Relaxed point defects in Ba3Sn2S7 (P21/c)

Each is one defect in a periodic cell, named by the atoms that it adds and removes. Nearby atoms may have rearranged, and its site needn't be the most stable one. Unless it was free, the lattice is the bulk crystal's, which may come from another functional.

One interstitial S atom (Ba24S57Sn16, charge -1, atomic moments summing to 0.6 μB), relaxed in r2SCAN+rVV10:
97
Lattice="11.0814 -6.7697 -0.0135 11.0814 6.7697 -0.0135 -3.52 0 18.4114" pbc="T T T"
S 8.844 -0.584 0.049
Sn 3.304 -1.537 0.062
S 20.223 -0.626 0.17
S 13.167 -3.329 0.351
S 5.383 -1.502 1.117
S 16.49 -1.425 1.091
S 12.838 3.769 1.242
S 11.261 -1.94 1.605
Ba 10.906 -5.109 1.992
Ba 10.865 1.33 1.958
Ba 4.513 1.764 2.01
Ba 15.592 1.764 2.064
S 7.736 -4.659 2.211
S 7.744 2.199 2.178
Ba 7.996 -1.587 3.024
Ba 18.99 -1.482 2.991
S 2.114 0.266 3.544
Sn 12.879 4.705 3.564
Sn 12.523 -1.908 3.742
S 13.226 0.356 3.732
S 10.764 3.778 4.193
S 14.443 -3.182 4.317
S 5.746 0.116 4.622
S 14.712 3.591 4.554
S 10.623 -3.085 4.656
S 16.832 0.183 4.663
S 9.646 -6.395 4.988
S 9.651 0.434 4.994
Sn 7.517 1.346 5.561
Sn 18.643 1.369 5.608
S 7.13 3.673 5.571
S 7.165 -3.082 5.675
Ba 12.554 -4.972 6.172
Ba 12.547 1.961 6.208
Ba 15.831 -1.594 7.048
S 12.686 -1.162 7.031
S 1.57 -1.278 7.055
Ba 4.797 -1.55 7.171
Ba 9.505 4.819 7.171
Ba 9.531 -1.862 7.309
S 7.675 0.629 7.975
S 18.789 0.59 7.998
S 4.021 1.77 7.991
S 15.103 1.822 8.052
S 11.351 -4.059 9.007
Sn 6.083 -4.756 9.145
Sn 6.049 2.047 9.116
S 11.325 2.754 9.052
Sn 12.579 -2.024 9.238
Sn 1.428 -1.958 9.326
S 7.222 -2.67 9.409
S 7.209 4.117 9.363
S 14.687 -1.995 10.238
S 3.528 -1.83 10.353
S 11.063 -0.501 10.392
S -0.083 -0.482 10.532
Ba 9.062 -4.819 11.22
Ba 2.729 1.554 11.235
Ba 13.818 1.663 11.169
Ba 9.06 1.943 11.199
S 5.931 1.257 11.355
S 17.015 1.265 11.385
Ba 6.023 4.94 12.243
Ba 6.07 -1.83 12.253
S 11.467 -3.652 12.72
Sn 11.201 -1.311 12.769
S 11.45 3.147 12.755
Sn 0.053 -1.292 12.932
S 9.07 -0.387 13.372
S 9.03 6.439 13.52
S 13.103 -0.165 13.587
S 3.951 -3.555 13.865
S 1.85 -0.081 13.856
S 3.941 3.195 13.863
S 7.879 2.986 14.12
S 7.88 -3.704 14.187
Sn 5.787 -4.675 14.837
Sn 5.782 2.044 14.792
S 5.503 -0.288 14.856
S 16.613 -0.245 14.85
Ba 10.927 1.446 15.32
Ba 10.764 -5.02 15.46
S 11.155 -1.832 15.963
S 10.995 4.474 16.213
Ba 14.267 -1.749 16.346
Ba 3.091 -1.808 16.38
Ba 7.886 5.259 16.399
Ba 7.874 -1.44 16.524
S 5.903 -3.868 17.201
S 5.908 2.889 17.153
S 13.396 1.611 17.266
S 2.176 1.832 17.305
S -1.459 0.464 18.227
S 9.731 0.684 18.226
Sn 10.965 -1.365 18.308
Sn 4.252 1.509 18.319
Sn 15.448 1.387 18.353

One interstitial Ba atom (Ba25S56Sn16, charge +2), loosely relaxed in r2SCAN+rVV10:
97
Lattice="11.0814 -6.7697 -0.0135 11.0814 6.7697 -0.0135 -3.52 0 18.4114" pbc="T T T"
Sn 14.175 -0.996 0.001
S 19.929 -0.685 0.036
Sn 3.25 -1.149 0.123
S 8.957 -0.674 0.137
Ba 4.169 2.534 0.9
S 16.282 -1.155 1.028
S 12.513 -2.52 1.081
S 12.908 4.019 1.265
S 5.214 -0.694 1.356
Ba 10.744 1.659 1.821
Ba 10.752 -5.244 1.859
S 7.357 2.144 2.125
S 7.69 -4.691 2.161
Ba 15.63 1.919 2.17
Ba 18.898 -1.529 2.918
Ba 8.008 -1.683 2.975
S 13.149 0.421 3.343
Sn 12.708 -1.888 3.475
S 2.037 0.47 3.502
Sn 12.856 4.877 3.614
S 10.709 -2.994 4.17
Ba 4.945 1.121 4.183
S 10.788 3.839 4.171
S 14.604 -3.034 4.287
S 14.783 3.868 4.54
S 16.752 -0.042 4.62
S 10.066 0.486 4.795
S 9.631 -6.447 4.891
S 7.084 -3.352 5.545
S 7.11 3.464 5.453
S 6.819 -0.532 5.566
Sn 18.574 1.142 5.552
Sn 8.175 1.397 5.838
Ba 12.679 1.881 6.091
Ba 12.412 -4.812 6.189
S 12.632 -1.301 6.961
S 1.577 -1.176 7.024
Ba 9.389 -1.931 7.092
Ba 15.852 -1.65 7.162
Ba 9.516 4.8 7.161
Ba 4.713 -1.834 7.408
S 4.31 1.565 7.583
S 18.782 0.477 7.961
S 15.089 1.695 8.059
S 8.384 0.943 8.24
S 11.352 2.709 8.923
S 11.222 -4.036 8.97
Sn 6.213 1.947 8.955
Sn 17.183 1.912 9.09
Sn 12.494 -2.03 9.231
Sn 12.502 4.753 9.239
S 7.21 -2.734 9.328
S 7.129 4.127 9.269
S 14.633 -2.204 10.172
S 3.463 -1.907 10.392
S -0.145 -0.519 10.363
S 11.134 -0.449 10.479
Ba 9.054 -4.846 11.194
S 5.929 1.161 11.172
Ba 2.727 1.498 11.161
Ba 13.823 1.575 11.207
Ba 9.065 1.943 11.228
S 17.022 1.215 11.347
Ba 6.069 -1.894 12.195
Ba 6.029 4.878 12.165
S 11.486 -3.676 12.714
Sn 0.017 -1.332 12.716
S 11.486 3.122 12.662
Sn 11.17 -1.346 12.818
S 8.962 6.281 13.364
S 9.063 -0.41 13.454
S 1.827 -0.174 13.676
S 3.94 -3.598 13.847
S 12.98 -0.17 13.783
S 3.968 3.148 13.78
S 7.861 -3.812 14.128
S 7.852 2.964 14.162
Sn 5.763 -4.767 14.783
S 5.437 -0.309 14.77
S 16.528 -0.325 14.776
Sn 5.756 2.018 14.819
Ba -0.395 1.46 15.225
Ba 10.854 1.668 15.269
Ba 14.143 -1.869 16.226
Ba 3.071 -1.775 16.259
Ba 7.779 -1.5 16.33
S 10.974 4.801 16.302
S 10.926 -2.304 16.429
Ba 7.769 5.237 16.393
S 2.339 1.584 16.86
S 5.872 -3.962 17.167
S 5.813 2.811 17.231
S 13.171 1.982 17.396
S 9.383 0.918 17.951
S -1.67 0.766 18.089
Sn 4.158 1.312 18.306
Sn 15.269 1.412 18.259

One interstitial Ba atom (Ba25S56Sn16, charge +1, atomic moments summing to 0.6 μB), loosely relaxed in r2SCAN+rVV10:
97
Lattice="11.0814 -6.7697 -0.0135 11.0814 6.7697 -0.0135 -3.52 0 18.4114" pbc="T T T"
Sn 14.139 -0.992 0.023
Sn 3.26 -1.136 0.132
S 8.93 -0.685 0.119
S 19.917 -0.688 0.054
S 16.274 -1.142 0.996
Ba 4.153 2.532 0.958
S 12.478 -2.527 1.075
S 12.915 4.035 1.271
S 5.218 -0.692 1.375
Ba 10.746 1.657 1.825
Ba 10.766 -5.305 1.903
S 7.717 -4.631 2.14
Ba 15.662 1.97 2.139
S 7.37 2.165 2.11
Ba 8.036 -1.603 3.03
Ba 18.824 -1.523 2.958
S 13.225 0.407 3.244
Sn 12.669 -1.874 3.475
S 2.114 0.463 3.525
Sn 12.871 4.876 3.635
S 10.776 3.855 4.147
S 10.717 -3.065 4.166
S 14.585 -3.021 4.257
Ba 5.072 1.205 4.28
S 16.683 0.047 4.598
S 10.119 0.325 4.626
S 14.762 3.806 4.558
S 9.592 -6.424 4.884
S 7.034 3.47 5.432
S 7.078 -3.303 5.536
Sn 18.532 1.181 5.536
S 6.974 -0.379 5.663
Sn 8.485 1.532 6.023
Ba 12.612 1.81 6.029
Ba 12.448 -4.81 6.19
S 12.646 -1.337 6.948
S 1.578 -1.161 7.005
Ba 9.392 -1.942 7.07
Ba 15.901 -1.676 7.135
Ba 9.505 4.794 7.103
Ba 4.764 -1.796 7.362
S 4.272 1.557 7.65
S 18.708 0.433 7.925
S 15.04 1.716 8.056
S 8.247 0.625 8.529
S 11.332 2.696 8.902
S 11.235 -4.04 8.979
Sn 6.215 1.867 9.002
Sn 17.138 1.882 9.083
Sn 12.5 -2.025 9.227
S 7.174 4.048 9.25
Sn 12.497 4.734 9.201
S 7.2 -2.791 9.321
S 14.641 -2.19 10.16
S -0.144 -0.532 10.347
S 3.459 -1.906 10.359
S 11.161 -0.436 10.481
Ba 2.704 1.511 11.131
Ba 9.03 -4.87 11.169
Ba 13.816 1.575 11.195
Ba 9.054 1.97 11.247
S 17.003 1.152 11.334
S 5.857 1.252 11.279
Ba 6.019 4.826 12.142
Ba 6.066 -1.835 12.16
S 11.46 -3.677 12.703
Sn 0.029 -1.329 12.701
S 11.506 3.126 12.675
Sn 11.172 -1.343 12.81
S 8.971 6.272 13.36
S 9.07 -0.401 13.454
S 1.827 -0.157 13.667
S 3.952 -3.579 13.821
S 12.975 -0.169 13.792
S 3.936 3.164 13.807
S 7.858 -3.802 14.084
S 7.843 2.972 14.185
Sn 5.767 -4.771 14.742
S 5.434 -0.3 14.771
S 16.53 -0.331 14.757
Sn 5.735 2.03 14.82
Ba -0.397 1.471 15.227
Ba 10.854 1.669 15.276
Ba 3.071 -1.768 16.249
Ba 14.126 -1.855 16.252
Ba 7.774 -1.504 16.32
S 10.975 4.807 16.307
S 10.909 -2.299 16.441
Ba 7.763 5.247 16.404
S 2.313 1.598 16.876
S 5.909 -3.984 17.132
S 5.797 2.816 17.226
S 13.205 1.988 17.366
S 9.351 0.917 17.918
S -1.669 0.773 18.094
Sn 4.146 1.311 18.304
Sn 15.3 1.431 18.256

One interstitial Sn atom (Ba24S56Sn17, charge +4), relaxed in r2SCAN+rVV10:
97
Lattice="11.0814 -6.7697 -0.0135 11.0814 6.7697 -0.0135 -3.52 0 18.4114" pbc="T T T"
Sn 14.265 -1.421 0.127
S 9.096 -0.627 0.169
S 20.621 -0.554 0.155
S 16.66 -0.775 0.711
S 5.371 -1.698 1.001
S 12.771 3.892 1.188
Ba 11.104 -4.933 1.816
S 13.542 -2.889 1.819
Ba 4.591 1.424 1.821
Ba 10.849 1.449 1.997
S 7.712 2.317 2.039
Ba 15.575 2.05 2.092
S 7.791 -4.728 2.172
Ba 8.385 5.37 2.841
Ba 7.843 -1.562 2.983
S 2.092 0.38 3.488
Sn 12.873 4.817 3.509
S 13.276 0.324 3.633
Sn 16.306 -2.184 3.685
S 10.783 3.838 4.16
S 10.742 -3.015 4.383
S 14.723 3.748 4.509
Sn 12.718 -1.744 4.563
S 5.667 0.162 4.576
S 16.678 0.201 4.662
S 9.585 0.48 4.858
S 9.642 -6.391 5.044
S 14.62 -3.126 5.215
Sn 7.457 1.407 5.433
S 7.068 3.822 5.444
S 7.063 -3.171 5.556
Sn 18.647 1.318 5.655
Ba 12.557 2.117 6.144
Ba 12.412 -5.219 6.24
S 1.524 -1.421 7.014
S 12.561 -0.921 7.049
Ba 9.395 -1.838 7.187
Ba 4.744 -1.519 7.203
Ba 9.456 4.782 7.275
Ba 15.908 -1.278 7.54
S 7.696 0.776 7.822
S 18.671 0.576 8.017
S 15.057 1.855 8.006
S 3.89 1.589 8.057
S 11.169 -4.051 8.855
S 11.25 2.637 8.99
Sn 6.007 -4.641 9.138
Sn 5.953 1.96 9.089
Sn 12.441 -2.1 9.227
S 7.08 4.066 9.339
Sn 12.455 4.672 9.286
S 7.18 -2.591 9.351
S 3.452 -1.951 10.333
S 14.508 -2.017 10.289
S -0.184 -0.569 10.381
S 10.957 -0.56 10.357
Ba 8.976 1.847 11.141
Ba 9.009 -4.835 11.182
Ba 2.695 1.41 11.153
Ba 13.71 1.549 11.178
S 5.914 1.093 11.286
S 16.937 1.294 11.34
Ba 5.934 -1.951 12.22
Ba 6.035 4.971 12.22
S 11.46 -3.727 12.668
Sn 11.102 -1.404 12.725
S 11.354 3.045 12.694
Sn -0.04 -1.396 12.763
S 8.989 -0.503 13.383
S 8.955 6.365 13.388
S 3.945 3.087 13.621
S 12.928 -0.254 13.688
S 1.789 -0.218 13.675
S 3.748 -3.669 13.878
S 7.886 2.938 14.025
S 7.769 -3.845 14.176
Sn 5.78 2.01 14.631
Sn 5.641 -4.778 14.73
S 5.442 -0.308 14.776
S 16.464 -0.337 14.917
Ba 10.771 1.413 15.265
Ba -0.301 1.506 15.28
Ba 14.11 -2.139 16.044
S 11.004 4.432 16.149
Ba 3.06 -1.64 16.247
Ba 7.906 5.235 16.235
S 10.91 -2.205 16.316
Ba 7.786 -1.46 16.293
S 5.863 2.901 16.996
S 5.572 -3.779 17.08
S 2.298 1.484 17.19
S 13.347 0.682 17.586
S -1.345 0.605 18.142
Sn 4.399 1.427 18.244
S 9.641 0.649 18.26
Sn -0.254 -1.505 18.363
Sn 15.631 1.265 18.351

One interstitial Sn atom (Ba24S56Sn17, charge +2), relaxed in r2SCAN+rVV10:
97
Lattice="11.0814 -6.7697 -0.0135 11.0814 6.7697 -0.0135 -3.52 0 18.4114" pbc="T T T"
Sn 14.464 -1.31 0.074
S 9.079 -0.704 0.225
S 16.637 -1.035 0.936
S 5.265 -1.626 1.115
S 12.686 3.938 1.168
S 13.251 -2.946 1.47
Ba 10.91 -5.116 1.749
Ba 4.531 1.455 1.834
Ba 15.594 1.937 1.903
Ba 10.85 1.429 1.975
S 7.71 2.208 2.132
S 7.759 -4.706 2.175
Ba 8.369 5.317 2.816
Ba 7.799 -1.592 3.014
S 2.038 0.336 3.502
Sn 12.895 4.756 3.533
S 13.278 0.327 3.584
Sn 16.475 -2.447 3.741
Sn 12.796 -1.952 3.72
S 10.74 -3.004 4.21
S 10.805 3.773 4.206
S 14.72 3.608 4.48
S 16.728 0.052 4.621
S 5.638 0.206 4.606
S 9.595 0.417 4.912
S 9.662 -6.394 4.999
S 14.473 -3.112 5.047
Sn 7.484 1.332 5.529
S 7.122 -3.236 5.597
Sn 18.618 1.225 5.618
S 7.153 3.73 5.633
Ba 12.575 1.939 6.181
Ba 12.411 -5.123 6.253
S 1.614 -1.389 7.005
S 12.606 -1.101 7.099
Ba 9.508 -1.911 7.186
Ba 4.81 -1.579 7.169
Ba 9.569 4.816 7.279
Ba 15.843 -1.42 7.517
S 7.603 0.569 7.895
S 18.698 0.502 7.985
S 15.112 1.779 8.003
S 3.94 1.862 8.073
S 11.286 -4.048 8.987
S 11.325 2.648 9.015
Sn 6.059 -4.717 9.145
Sn 6.02 1.974 9.126
Sn 12.459 -1.993 9.292
Sn 12.568 4.671 9.275
S 7.243 -2.67 9.353
S 7.211 4.039 9.355
S 3.59 -1.979 10.28
S 14.503 -1.864 10.433
S -0.045 -0.552 10.382
S 10.872 -0.577 10.46
Ba 9.059 -4.869 11.189
Ba 13.816 1.515 11.241
Ba 2.717 1.562 11.22
Ba 9.04 1.903 11.211
S 17.024 1.211 11.338
S 5.921 1.208 11.363
Ba 6.072 -1.868 12.248
Ba 6.058 4.869 12.22
S 11.447 -3.685 12.729
S 11.453 3.064 12.724
Sn 0.06 -1.374 12.765
Sn 11.089 -1.361 12.827
S 9.029 6.334 13.372
S 8.992 -0.416 13.485
S 1.903 -0.231 13.689
S 3.968 -3.578 13.845
S 12.923 -0.203 13.755
S 3.934 3.149 13.848
S 7.915 -3.81 14.148
S 7.876 2.957 14.13
Sn 5.799 -4.722 14.784
S 16.513 -0.279 14.76
Sn 5.777 2.017 14.789
S 5.472 -0.309 14.87
Ba -0.208 1.481 15.317
Ba 10.807 1.511 15.352
S 10.952 4.601 16.125
S 10.991 -2.221 16.303
Ba 3.092 -1.824 16.337
Ba 14.196 -1.83 16.273
Ba 7.83 5.308 16.279
Ba 7.869 -1.479 16.387
S 5.956 -3.914 17.175
S 13.372 1.814 17.174
S 5.931 2.837 17.165
S 2.307 1.439 17.255
S -1.409 0.642 18.158
S 9.614 0.65 18.241
Sn 4.387 1.357 18.316
Sn 15.385 1.413 18.276
Sn -0.299 -1.468 18.377
S 16.673 -0.604 18.383

One interstitial Sn atom (Ba24S56Sn17, charge +3, atomic moments summing to 0.7 μB), loosely relaxed in r2SCAN+rVV10:
97
Lattice="11.0814 -6.7697 -0.0135 11.0814 6.7697 -0.0135 -3.52 0 18.4114" pbc="T T T"
Sn 3.134 -1.458 0.004
Sn 14.365 -1.227 -0.003
S 9.005 -0.671 0.227
S 5.215 -1.592 1.094
S 12.954 -2.86 1.184
S 16.431 -1.26 1.263
S 12.621 3.966 1.279
Ba 10.831 -5.124 1.742
Ba 4.436 1.566 1.856
Ba 15.512 1.995 1.889
Ba 10.815 1.392 1.981
S 7.639 2.233 2.13
S 7.653 -4.767 2.184
Ba 8.701 5.113 2.769
Ba 7.715 -1.614 3.002
Sn 12.758 -1.996 3.491
S 1.948 0.327 3.51
S 13.282 0.275 3.511
Sn 12.923 4.744 3.655
Sn 16.589 -1.861 3.779
S 10.751 -3.015 4.182
S 10.889 3.649 4.352
S 14.678 -3.197 4.481
S 14.788 3.612 4.528
S 5.585 0.215 4.588
S 9.544 0.387 4.868
S 16.456 0.35 4.874
S 9.61 -6.389 4.973
Sn 7.441 1.353 5.461
S 7.152 -3.181 5.645
S 7.156 3.794 5.564
Sn 18.617 1.28 5.661
Ba 12.506 -4.969 6.213
Ba 12.663 1.801 6.199
S 1.615 -1.254 7.026
S 12.73 -1.341 6.987
Ba 9.53 -1.881 7.213
Ba 4.809 -1.524 7.208
Ba 9.595 4.84 7.273
Ba 15.886 -1.48 7.6
S 7.62 0.617 7.833
S 18.679 0.514 8.006
S 3.99 1.937 8.002
S 15.094 1.794 8.085
S 11.29 -4.106 8.972
S 11.361 2.666 8.973
Sn 6.043 1.98 9.112
Sn 6.062 -4.693 9.181
Sn 12.505 -2.073 9.255
Sn 12.566 4.711 9.261
S 7.249 -2.646 9.368
S 7.25 4.035 9.359
S 3.568 -1.887 10.302
S 14.513 -1.896 10.445
S -0.101 -0.567 10.38
S 10.91 -0.597 10.351
Ba 9.062 -4.853 11.205
Ba 2.711 1.511 11.2
Ba 13.803 1.541 11.235
Ba 9.054 1.87 11.175
S 5.926 1.173 11.323
S 17.018 1.249 11.38
Ba 6.071 4.888 12.216
Ba 6.04 -1.903 12.262
S 11.455 -3.703 12.727
Sn 11.09 -1.38 12.744
S 11.429 3.069 12.697
Sn 0.026 -1.375 12.76
S 8.981 -0.469 13.413
S 9.005 6.346 13.38
S 1.844 -0.212 13.712
S 12.909 -0.22 13.69
S 3.942 3.142 13.801
S 3.864 -3.586 13.867
S 7.866 2.935 14.104
S 7.836 -3.832 14.226
Sn 5.695 -4.73 14.804
S 16.468 -0.29 14.754
Sn 5.767 2.004 14.76
S 5.428 -0.319 14.861
Ba -0.269 1.51 15.321
Ba 10.777 1.496 15.271
S 10.986 -2.134 16.248
Ba 14.18 -1.874 16.221
S 10.906 4.554 16.18
Ba 7.804 5.301 16.236
Ba 3.023 -1.771 16.325
Ba 7.796 -1.492 16.391
S 5.916 2.837 17.149
S 5.702 -3.845 17.183
S 13.203 1.275 17.273
S 2.246 1.525 17.259
S -1.478 0.65 18.156
S 9.558 0.746 18.193
Sn 15.301 1.345 18.287
Sn 4.334 1.397 18.3
S 16.671 -0.605 18.37

One interstitial Sn atom (Ba24S56Sn17, charge +1, atomic moments summing to 0.6 μB), loosely relaxed in r2SCAN+rVV10:
97
Lattice="11.0814 -6.7697 -0.0135 11.0814 6.7697 -0.0135 -3.52 0 18.4114" pbc="T T T"
S 20.189 -0.616 0.014
Sn 14.451 -1.392 0.1
S 9.094 -0.732 0.198
S 16.65 -1.165 0.893
S 5.288 -1.675 1.08
S 12.704 3.901 1.16
S 13.26 -2.979 1.567
Ba 4.571 1.42 1.727
Ba 10.911 -5.175 1.868
Ba 10.844 1.426 1.979
Ba 15.612 1.817 1.972
S 7.727 2.173 2.076
S 7.755 -4.682 2.203
Ba 8.245 5.315 2.87
Ba 7.783 -1.538 3.04
S 2.139 0.324 3.507
Sn 12.915 4.753 3.519
S 13.222 0.344 3.618
Sn 16.336 -2.679 3.766
Sn 12.783 -1.94 3.816
S 10.806 3.802 4.174
S 10.709 -2.98 4.253
S 16.756 -0.214 4.47
S 14.74 3.606 4.474
S 5.617 0.291 4.591
S 9.614 0.45 4.92
S 9.674 -6.374 4.955
S 14.369 -3.099 5.23
Sn 7.496 1.331 5.547
Sn 18.555 1.374 5.488
S 7.124 3.714 5.607
S 7.183 -2.975 5.682
Ba 12.325 -5.172 6.239
Ba 12.564 2.012 6.183
S 1.603 -1.41 6.999
S 12.607 -0.962 7.15
Ba 9.539 -1.849 7.239
Ba 4.814 -1.523 7.164
Ba 9.528 4.879 7.23
Ba 15.89 -1.293 7.444
S 7.602 0.6 7.922
S 18.787 0.615 7.963
S 15.145 1.856 7.978
S 3.914 1.752 8.092
S 11.333 -4.013 9.005
S 11.28 2.668 9.011
Sn 6.116 -4.679 9.102
Sn 5.99 2.005 9.12
Sn 12.507 -1.96 9.288
S 7.18 4.073 9.329
Sn 12.544 4.673 9.269
S 7.266 -2.618 9.413
S 3.552 -1.987 10.306
S 14.565 -1.871 10.397
S -0.046 -0.531 10.384
S 10.937 -0.549 10.499
Ba 9.063 -4.853 11.173
Ba 13.821 1.521 11.218
Ba 2.713 1.56 11.217
Ba 9.023 1.885 11.192
S 17.019 1.251 11.31
S 5.918 1.215 11.359
Ba 6.032 -1.882 12.249
Ba 6.079 4.914 12.204
S 11.438 3.059 12.711
S 11.449 -3.691 12.752
Sn 0.057 -1.376 12.756
Sn 11.105 -1.364 12.848
S 9.028 6.338 13.37
S 9.004 -0.418 13.495
S 1.903 -0.245 13.687
S 12.943 -0.205 13.769
S 3.949 3.171 13.811
S 3.942 -3.608 13.857
S 7.896 -3.818 14.14
S 7.885 2.969 14.099
Sn 5.785 2.021 14.738
Sn 5.787 -4.735 14.795
S 16.511 -0.293 14.773
S 5.467 -0.304 14.856
Ba -0.222 1.447 15.32
Ba 10.824 1.507 15.361
S 10.95 4.594 16.108
S 10.965 -2.285 16.314
Ba 14.188 -1.853 16.278
Ba 3.098 -1.847 16.346
Ba 7.823 5.3 16.297
Ba 7.863 -1.488 16.375
S 5.945 2.832 17.117
S 5.957 -3.929 17.177
S 2.356 1.405 17.165
S 13.37 1.776 17.213
S -1.426 0.602 18.158
S 9.633 0.594 18.251
Sn 4.42 1.333 18.27
Sn 15.398 1.408 18.307
Sn -0.291 -1.505 18.375

S in place of one Ba atom (Ba23S57Sn16, charge +2), loosely relaxed in r2SCAN+rVV10:
96
Lattice="11.0814 -6.7697 -0.0135 11.0814 6.7697 -0.0135 -3.52 0 18.4114" pbc="T T T"
Sn 14.335 -1.428 0.027
S 20.151 -0.671 0.106
S 9.211 -0.773 0.263
S 5.434 -0.756 0.72
S 16.429 -1.624 1.086
S 12.781 -2.853 1.284
S 13.18 3.849 1.28
Ba 10.858 -5.311 2.005
Ba 10.928 1.521 2.028
S 7.712 -4.558 2.098
Ba 15.61 1.584 2.089
Ba 4.481 2.043 2.2
S 7.731 2.087 2.16
Ba 18.988 -1.539 2.997
Ba 7.929 -1.514 3.101
S 2.19 0.321 3.556
S 13.208 0.304 3.639
Sn 13.027 4.757 3.633
Sn 12.844 -2.017 3.655
S 10.867 3.862 4.159
S 10.753 -2.997 4.265
S 14.849 3.578 4.54
S 5.727 0.175 4.635
S 14.653 -3.143 4.663
S 16.838 0.123 4.651
S 9.654 -6.367 4.964
S 9.682 0.444 4.97
S 7.19 -3.103 5.648
Sn 18.627 1.344 5.586
Sn 7.55 1.353 5.574
S 7.188 3.678 5.607
Ba 12.548 -4.947 6.192
Ba 12.577 1.935 6.18
S 1.621 -1.3 7.041
S 12.641 -1.152 7.083
Ba 9.553 -1.931 7.211
Ba 4.85 -1.525 7.192
Ba 15.893 -1.537 7.201
Ba 9.563 4.85 7.197
S 7.683 0.541 7.952
S 18.699 0.54 7.957
S 4.074 1.921 8.02
S 15.044 1.985 8.064
Sn 6.047 -4.741 9.112
S 11.402 -4.077 9.085
Sn 6.148 2.03 9.101
S 11.404 2.674 9.089
Sn 12.519 -1.976 9.29
Sn 12.58 4.745 9.293
S 7.256 -2.702 9.39
S 7.324 4.081 9.376
S 14.581 -1.798 10.356
S 3.528 -1.653 10.398
S -0.102 -0.523 10.401
S 10.841 -0.725 10.578
Ba 2.819 1.577 11.041
Ba 8.951 -4.915 11.15
Ba 13.795 1.503 11.164
S 16.956 1.147 11.295
Ba 9.127 1.981 11.279
S 5.988 1.304 11.37
Ba 6.069 -1.799 12.204
Ba 6.008 4.798 12.179
S 11.419 -3.824 12.76
Sn -0.186 -1.309 12.767
S 11.548 3.215 12.883
Sn 11.064 -1.341 12.989
S 8.755 6.265 13.226
S 8.954 -0.393 13.519
S 3.869 -3.583 13.682
S 12.907 -0.14 13.762
S 1.545 0.192 13.813
S 3.828 3.134 13.829
S 7.804 -3.775 14.006
S 7.789 2.934 14.257
S 0.448 1.766 14.528
Sn 5.721 -4.741 14.59
S 16.401 -0.288 14.684
Sn 5.658 1.988 14.778
S 5.348 -0.347 14.912
Ba 10.717 1.53 15.451
S 10.96 -2.185 16.204
S 10.955 4.591 16.187
Ba 7.844 5.602 16.177
Ba 3.094 -2.14 16.277
Ba 14.117 -1.704 16.315
Ba 7.846 -1.609 16.372
S 5.832 -3.958 17.003
S 5.568 2.923 17.117
S 13.3 1.53 17.294
S 2.166 0.7 17.626
S -1.511 0.824 18.146
Sn -0.421 -1.218 18.329
S 9.624 0.633 18.275
Sn 15.428 1.369 18.277
Sn 4.47 1.221 18.394

S in place of one Ba atom (Ba23S57Sn16, charge +4), relaxed in r2SCAN+rVV10:
96
Lattice="11.0814 -6.7697 -0.0135 11.0814 6.7697 -0.0135 -3.52 0 18.4114" pbc="T T T"
Sn 14.373 -1.481 0.007
S 20.121 -0.728 0.144
S 9.181 -0.796 0.21
S 5.441 -0.696 0.746
S 16.479 -1.629 1.033
S 13.162 3.859 1.198
S 12.825 -2.889 1.272
Ba 10.872 -5.314 1.965
Ba 10.944 1.487 2.046
S 7.711 -4.538 2.084
Ba 15.613 1.57 2.103
S 7.771 2.068 2.148
Ba 4.533 2.082 2.254
Ba 18.987 -1.565 3.016
Ba 7.937 -1.498 3.081
S 2.213 0.304 3.484
Sn 12.842 -2.01 3.637
Sn 13.009 4.744 3.567
S 13.221 0.306 3.667
S 10.856 3.861 4.129
S 10.746 -2.996 4.215
S 14.801 3.569 4.531
S 5.721 0.153 4.64
S 14.635 -3.123 4.686
S 16.836 0.1 4.654
S 9.664 -6.377 4.93
S 9.669 0.456 4.974
Sn 18.637 1.342 5.533
S 7.13 -3.118 5.576
Sn 7.531 1.342 5.588
S 7.109 3.655 5.599
Ba 12.541 -4.972 6.122
Ba 12.532 1.942 6.181
Ba 9.503 -1.965 7.121
S 1.563 -1.299 7.119
S 12.553 -1.123 7.124
Ba 9.5 4.804 7.132
Ba 4.81 -1.542 7.162
Ba 15.823 -1.52 7.199
S 18.771 0.585 7.933
S 7.703 0.55 7.977
S 4.047 1.911 8.032
S 15.011 1.927 8.089
S 11.439 -4.168 9.009
Sn 6.137 2.034 9.076
Sn 17.122 1.983 9.057
S 11.378 2.631 9.136
S 7.149 -2.682 9.313
Sn 12.388 -1.99 9.303
Sn 12.499 4.719 9.339
S 7.296 4.096 9.385
S 14.425 -1.758 10.402
S 3.357 -1.724 10.614
S 10.538 -1.032 10.643
S -0.193 -0.565 10.582
Ba 8.999 -4.729 10.929
Ba 2.806 1.566 10.995
Ba 13.897 1.566 11.187
Ba 9.085 1.917 11.23
S 17.08 1.106 11.282
S 5.943 1.298 11.354
Ba 5.841 4.761 12.102
Ba 6.088 -1.798 12.184
S 11.361 -3.859 12.846
Sn 0.103 -1.361 12.86
S 11.528 3.137 12.95
Sn 10.925 -1.3 13.091
S 8.863 -0.287 13.622
S 12.847 -0.14 13.703
S 3.996 -3.615 13.771
S -1.632 0.21 13.778
S 3.746 3.122 13.839
S 7.926 -3.767 13.99
S 1.642 0.279 13.969
S 7.776 3.067 14.141
S -0.032 1.508 14.371
Sn 5.856 -4.78 14.648
S 16.64 -0.345 14.669
Sn 5.657 2.026 14.711
S 5.337 -0.309 14.851
Ba 10.739 1.536 15.546
S 11.002 -2.253 16.165
S 11.049 4.58 16.191
Ba 14.166 -1.644 16.292
Ba 3.234 -2.178 16.43
Ba 7.853 -1.599 16.411
Ba 7.785 5.344 16.441
S 5.971 -4.049 17.056
S 5.593 2.908 17.062
S 13.373 1.509 17.24
S 2.184 0.717 17.617
S -1.55 0.801 18.016
Sn -0.375 -1.179 18.318
S 9.633 0.571 18.286
Sn 15.458 1.339 18.301
Sn 4.483 1.231 18.378
